Relaxed structures: P21/m Pt6Si5(001) on Fm-3m Cu(110)

2 cells of Pt6Si5(001) on 5 of Cu(110), with [010] along [001]; the film is strained by +2.2% and +1.5% in the plane and −1.1% along its normal. The learned potential PET-MAD placed the film on the substrate, for up to three pairs of terminations. DFT then relaxed up to 6 Å on each side of the interface, with the rest of the substrate held and the rest of the film rigid, and the same atoms of each slab alone.

The interface (50 Cu, 24 Pt and 20 Si atoms), relaxed in r2SCAN+rVV10:
94
Lattice="0 3.5694 0 -12.6197 0 0 0 0 40.32" pbc="T T F"
Cu -11.354 1.783 7.036
Cu -8.83 1.783 7.036
Cu -6.306 1.783 7.036
Cu -3.782 1.783 7.036
Cu -1.258 1.783 7.036
Cu -12.616 3.568 8.171
Cu -10.092 3.568 8.171
Cu -7.568 3.568 8.171
Cu -5.044 3.568 8.171
Cu -2.52 3.568 8.171
Cu -11.353 1.785 9.468
Cu -8.829 1.785 9.468
Cu -6.305 1.785 9.468
Cu -3.781 1.785 9.468
Cu -1.257 1.785 9.468
Cu -12.618 0 10.703
Cu -10.094 0 10.703
Cu -7.57 0 10.703
Cu -5.046 0 10.703
Cu -2.523 0 10.703
Cu -11.358 1.785 11.941
Cu -8.834 1.785 11.941
Cu -6.31 1.785 11.941
Cu -3.786 1.785 11.941
Cu -1.262 1.785 11.941
Cu -7.553 0 13.205
Cu -2.533 0 13.244
Cu -0.021 0 13.207
Cu -10.097 3.569 13.159
Cu -5.036 3.569 13.205
Cu -11.377 1.784 14.42
Cu -8.82 1.785 14.417
Cu -6.293 1.784 14.484
Cu -3.778 1.784 14.508
Cu -1.292 1.784 14.514
Cu -10.101 0 15.594
Cu -5.029 0 15.716
Cu -7.562 3.567 15.72
Cu -0.029 3.567 15.704
Cu -2.536 3.568 15.84
Cu -11.355 1.782 16.906
Cu -8.806 1.782 16.903
Cu -6.372 1.784 17.026
Cu -3.781 1.785 17.121
Cu -1.233 1.782 17.102
Cu -10.037 3.564 17.944
Cu -5.206 3.568 18.126
Cu -12.457 3.567 18.187
Cu -7.698 0 18.318
Cu -2.399 3.564 18.443
Pt -6.569 1.78 19.86
Pt -0.43 1.781 19.918
Si -8.986 1.783 20.039
Si -2.733 1.781 20.224
Pt -10.607 3.568 20.292
Pt -4.257 3.567 20.358
Si -12.612 3.567 21.562
Si -6.312 3.567 21.552
Pt -7.839 1.779 22.387
Pt -1.523 1.781 22.472
Si -9.73 3.566 22.456
Si -3.402 3.568 22.524
Pt -12.411 3.563 23.985
Pt -6.132 3.563 23.985
Pt -10.008 1.779 24.064
Pt -3.733 1.777 24.097
Si -7.593 1.775 24.901
Si -1.283 1.775 24.901
Si -10.743 0.004 25.727
Si -4.434 0.004 25.727
Pt -6.786 3.534 26.687
Pt -0.476 3.534 26.687
Pt -9.33 1.802 26.753
Pt -3.02 1.802 26.753
Si -11.69 1.766 27.71
Si -5.38 1.766 27.71
Si -8.534 3.565 28.535
Si -2.225 3.565 28.535
Pt -12.335 0 29.396
Pt -6.025 0 29.396
Pt -10.014 1.778 29.465
Pt -3.704 1.778 29.465
Pt -8.253 3.558 30.937
Pt -1.943 3.558 30.937
Si -6.506 1.775 31.026
Si -0.196 1.775 31.026
Si -9.954 1.783 31.869
Si -3.645 1.783 31.869
Pt -12.002 1.777 33.218
Pt -5.692 1.777 33.218
Si -7.262 3.564 33.248
Si -0.952 3.564 33.248
Pt -9.661 3.568 33.345
Pt -3.351 3.568 33.345

The strained slab of P21/m Pt6Si5(001) alone (24 Pt and 20 Si atoms), relaxed in r2SCAN+rVV10:
44
Lattice="0 3.5694 0 -12.6197 0 0 0 0 26.88" pbc="T T F"
Si -8.809 1.77 6.897
Pt -6.398 1.769 6.852
Si -2.499 1.77 6.897
Pt -0.089 1.769 6.852
Pt -10.368 3.555 6.955
Pt -4.058 3.555 6.955
Si -12.417 3.554 8.297
Si -6.107 3.554 8.297
Si -9.54 3.558 9.145
Si -3.23 3.558 9.145
Pt -7.81 1.774 9.236
Pt -1.5 1.774 9.236
Pt -12.369 3.554 10.685
Pt -6.059 3.554 10.685
Pt -10.048 1.77 10.778
Pt -3.738 1.77 10.778
Si -7.542 1.766 11.626
Si -1.232 1.766 11.626
Si -10.693 3.565 12.452
Si -4.383 3.565 12.452
Pt -6.735 3.526 13.412
Pt -0.425 3.526 13.412
Pt -9.279 1.794 13.478
Pt -2.969 1.794 13.478
Si -11.639 1.758 14.435
Si -5.329 1.758 14.435
Si -8.483 3.557 15.26
Si -2.174 3.557 15.26
Pt -12.284 3.561 16.12
Pt -5.974 3.561 16.12
Pt -9.963 1.77 16.19
Pt -3.653 1.77 16.19
Pt -8.202 3.549 17.662
Pt -1.892 3.549 17.662
Si -6.455 1.767 17.751
Si -0.145 1.767 17.751
Si -9.903 1.774 18.594
Si -3.594 1.774 18.594
Pt -11.951 1.769 19.943
Pt -5.641 1.769 19.943
Si -7.211 3.555 19.973
Si -0.901 3.555 19.973
Pt -9.61 3.56 20.07
Pt -3.3 3.56 20.07

The interface (50 Cu, 24 Pt and 20 Si atoms), relaxed in r2SCAN+rVV10:
94
Lattice="0 3.5694 0 -12.6197 0 0 0 0 40.32" pbc="T T F"
Cu -11.354 1.783 6.811
Cu -8.83 1.783 6.811
Cu -6.306 1.783 6.811
Cu -3.782 1.783 6.811
Cu -1.258 1.783 6.811
Cu -12.616 3.568 7.946
Cu -10.092 3.568 7.946
Cu -7.568 3.568 7.946
Cu -5.044 3.568 7.946
Cu -2.52 3.568 7.946
Cu -11.353 1.785 9.244
Cu -8.829 1.785 9.244
Cu -6.305 1.785 9.244
Cu -3.781 1.785 9.244
Cu -1.257 1.785 9.244
Cu -12.618 0 10.479
Cu -10.094 0 10.479
Cu -7.57 0 10.479
Cu -5.046 0 10.479
Cu -2.523 0 10.479
Cu -11.358 1.785 11.717
Cu -8.834 1.785 11.717
Cu -6.31 1.785 11.717
Cu -3.786 1.785 11.717
Cu -1.262 1.785 11.717
Cu -10.1 0.001 12.955
Cu -0.008 0 12.981
Cu -7.569 3.568 12.977
Cu -5.047 3.568 12.975
Cu -2.526 3.568 12.985
Cu -11.366 1.785 14.212
Cu -8.832 1.787 14.222
Cu -6.306 1.783 14.229
Cu -3.787 1.783 14.235
Cu -1.26 1.784 14.254
Cu -10.102 0.002 15.427
Cu -7.582 0.002 15.481
Cu -0.011 0.001 15.502
Cu -5.051 3.567 15.484
Cu -2.525 3.568 15.488
Cu -11.366 1.789 16.723
Cu -8.837 1.787 16.744
Cu -6.349 1.787 16.744
Cu -3.797 1.78 16.761
Cu -1.284 1.782 16.817
Cu -10.089 0.002 17.855
Cu -5.124 0.002 17.925
Cu -12.597 0.005 17.952
Cu -7.603 0.002 17.991
Cu -2.558 3.559 17.963
Pt -8.856 1.777 19.571
Pt -2.351 1.769 19.797
Si -3.979 3.55 19.95
Si -10.444 3.557 20.053
Pt -6.384 3.546 20.195
Pt -0.15 3.547 20.415
Si -7.087 1.762 21.743
Pt -11.007 1.762 21.812
Pt -4.71 1.76 21.77
Si -0.806 1.762 21.969
Pt -8.646 3.547 21.987
Pt -2.396 3.547 22.113
Si -10.572 3.549 23.431
Si -4.364 3.548 23.424
Pt -12.275 1.769 24.245
Pt -5.973 1.767 24.239
Si -7.801 3.548 24.218
Si -1.507 3.547 24.282
Pt -10.551 3.546 25.787
Pt -4.242 3.546 25.787
Pt -8.16 1.755 25.87
Pt -1.85 1.755 25.87
Si -12.034 1.767 26.699
Si -5.724 1.767 26.699
Si -8.875 3.565 27.524
Si -2.565 3.565 27.524
Pt -11.227 3.526 28.485
Pt -4.917 3.526 28.485
Pt -7.461 1.794 28.551
Pt -1.151 1.794 28.551
Si -9.863 1.75 29.54
Si -3.553 1.75 29.54
Si -6.658 3.543 30.396
Si -0.349 3.543 30.396
Pt -8.15 1.755 31.171
Pt -1.84 1.755 31.171
Pt -10.63 3.55 31.24
Pt -4.32 3.55 31.24
Si -10.843 1.758 32.926
Si -4.533 1.758 32.926
Pt -6.544 3.537 32.92
Pt -0.234 3.537 32.92
Si -8.181 1.747 33.533
Si -1.871 1.747 33.533

The strained slab of P21/m Pt6Si5(001) alone (24 Pt and 20 Si atoms), relaxed in r2SCAN+rVV10:
44
Lattice="0 3.5694 0 -12.6197 0 0 0 0 26.88" pbc="T T F"
Pt -8.921 1.755 6.645
Pt -2.611 1.755 6.645
Si -10.436 3.539 6.568
Si -4.126 3.539 6.568
Pt -6.459 3.54 7.051
Pt -0.149 3.54 7.051
Pt -11.053 1.757 8.519
Pt -4.743 1.757 8.519
Si -7.126 1.756 8.586
Si -0.816 1.756 8.586
Pt -8.7 3.541 8.835
Pt -2.39 3.541 8.835
Si -10.668 3.542 10.172
Si -4.358 3.542 10.172
Pt -12.294 1.76 10.976
Pt -5.984 1.76 10.976
Si -7.852 3.541 11.014
Si -1.542 3.541 11.014
Pt -10.553 3.541 12.54
Pt -4.244 3.541 12.54
Pt -8.162 1.75 12.624
Pt -1.852 1.75 12.624
Si -12.036 1.762 13.452
Si -5.726 1.762 13.452
Si -8.877 3.561 14.278
Si -2.567 3.561 14.278
Pt -11.229 3.522 15.238
Pt -4.919 3.522 15.238
Pt -7.463 1.79 15.304
Pt -1.153 1.79 15.304
Si -9.865 1.746 16.293
Si -3.555 1.746 16.293
Si -6.66 3.538 17.149
Si -0.351 3.538 17.149
Pt -8.152 1.75 17.925
Pt -1.842 1.75 17.925
Pt -10.632 3.546 17.994
Pt -4.322 3.546 17.994
Si -10.845 1.754 19.679
Si -4.535 1.754 19.679
Pt -6.546 3.532 19.673
Pt -0.236 3.532 19.673
Si -8.183 1.743 20.286
Si -1.873 1.743 20.286

The interface (50 Cu, 24 Pt and 20 Si atoms), relaxed in r2SCAN+rVV10:
94
Lattice="0 3.5694 0 -12.6197 0 0 0 0 40.32" pbc="T T F"
Cu -11.354 1.783 7.141
Cu -8.83 1.783 7.141
Cu -6.306 1.783 7.141
Cu -3.782 1.783 7.141
Cu -1.258 1.783 7.141
Cu -12.616 3.568 8.276
Cu -10.092 3.568 8.276
Cu -7.568 3.568 8.276
Cu -5.044 3.568 8.276
Cu -2.52 3.568 8.276
Cu -11.353 1.785 9.573
Cu -8.829 1.785 9.573
Cu -6.305 1.785 9.573
Cu -3.781 1.785 9.573
Cu -1.257 1.785 9.573
Cu -12.618 0 10.808
Cu -10.094 0 10.808
Cu -7.57 0 10.808
Cu -5.046 0 10.808
Cu -2.523 0 10.808
Cu -11.358 1.785 12.046
Cu -8.834 1.785 12.046
Cu -6.31 1.785 12.046
Cu -3.786 1.785 12.046
Cu -1.262 1.785 12.046
Cu -10.094 0 13.32
Cu -7.578 0 13.301
Cu -5.043 0 13.302
Cu -2.526 0 13.331
Cu -0.002 0 13.283
Cu -6.305 1.785 14.54
Cu -11.341 1.785 14.558
Cu -8.841 1.785 14.581
Cu -3.781 1.785 14.593
Cu -1.28 1.785 14.561
Cu -0.003 0 15.717
Cu -7.581 0 15.777
Cu -5.044 0 15.792
Cu -10.076 0 15.871
Cu -2.544 0 15.902
Cu -6.342 1.785 17.033
Cu -11.295 1.785 17.055
Cu -1.276 1.785 17.074
Cu -8.867 1.785 17.16
Cu -3.768 1.785 17.202
Cu -12.558 0 18.074
Cu -7.657 0 18.205
Cu -5.11 0 18.21
Cu -2.487 0 18.525
Cu -10.101 0.001 18.619
Si -11.736 1.785 19.44
Si -4.831 1.785 19.607
Si -8.248 1.785 19.849
Si -2.366 1.784 20.33
Pt -6.566 3.569 20.44
Pt -0.633 3.569 20.458
Pt -9.232 0.003 21.218
Pt -11.39 1.785 21.8
Pt -2.827 0 21.988
Pt -5.021 1.784 21.958
Si -6.487 3.565 22.827
Si -0.211 3.566 22.833
Si -9.623 1.776 23.36
Si -3.349 1.782 23.642
Pt -8.333 3.559 24.391
Pt -12.076 1.773 24.529
Pt -5.812 1.772 24.574
Pt -1.93 3.563 24.615
Si -10.63 3.563 25.535
Si -4.32 3.563 25.535
Si -7.474 1.793 26.36
Si -1.164 1.793 26.36
Pt -11.341 1.812 27.193
Pt -5.032 1.812 27.193
Pt -8.956 0.014 27.271
Pt -2.647 0.014 27.271
Si -11.609 0.009 28.794
Si -5.3 0.009 28.794
Pt -7.175 1.79 28.848
Pt -0.865 1.79 28.848
Si -8.793 0.009 29.647
Si -2.483 0.009 29.647
Pt -10.779 0.013 30.982
Pt -4.469 0.013 30.982
Si -12.354 1.798 31.268
Pt -8.422 1.795 31.305
Si -6.044 1.798 31.268
Pt -2.112 1.795 31.305
Pt -6.692 0.011 32.795
Pt -0.382 0.011 32.795
Si -9.042 0.012 33.211
Si -2.732 0.012 33.211
Pt -10.582 1.797 33.203
Pt -4.272 1.797 33.203

The strained slab of P21/m Pt6Si5(001) alone (24 Pt and 20 Si atoms), relaxed in r2SCAN+rVV10:
44
Lattice="0 3.5694 0 -12.6197 0 0 0 0 26.88" pbc="T T F"
Si -5.41 1.786 6.546
Si -11.107 1.79 6.591
Pt -12.498 0.005 7.18
Pt -6.815 0.001 7.216
Si -8.781 1.789 7.26
Si -3.172 1.788 7.359
Pt -2.544 0.004 8.782
Pt -8.918 0.006 8.949
Pt -11.315 1.791 9.021
Pt -5.092 1.787 9.016
Si -0.203 0.004 9.682
Si -6.576 0.001 9.766
Si -3.307 1.779 10.586
Si -9.632 1.781 10.656
Pt -12.058 1.766 11.639
Pt -5.738 1.769 11.633
Pt -8.223 3.561 11.649
Pt -1.931 3.56 11.554
Si -10.6 3.56 12.6
Si -4.29 3.56 12.6
Si -7.444 1.79 13.425
Si -1.135 1.79 13.425
Pt -8.927 0.011 14.336
Pt -2.617 0.011 14.336
Pt -11.312 1.809 14.258
Pt -5.002 1.809 14.258
Si -11.58 0.006 15.859
Si -5.27 0.006 15.859
Pt -7.145 1.787 15.913
Pt -0.835 1.787 15.913
Si -8.764 0.006 16.712
Si -2.454 0.006 16.712
Pt -10.749 0.01 18.047
Pt -4.439 0.01 18.047
Si -12.324 1.795 18.333
Si -6.014 1.795 18.333
Pt -8.392 1.792 18.369
Pt -2.082 1.792 18.369
Pt -6.662 0.008 19.86
Pt -0.353 0.008 19.86
Si -9.012 0.009 20.276
Si -2.703 0.009 20.276
Pt -10.552 1.794 20.268
Pt -4.242 1.794 20.268
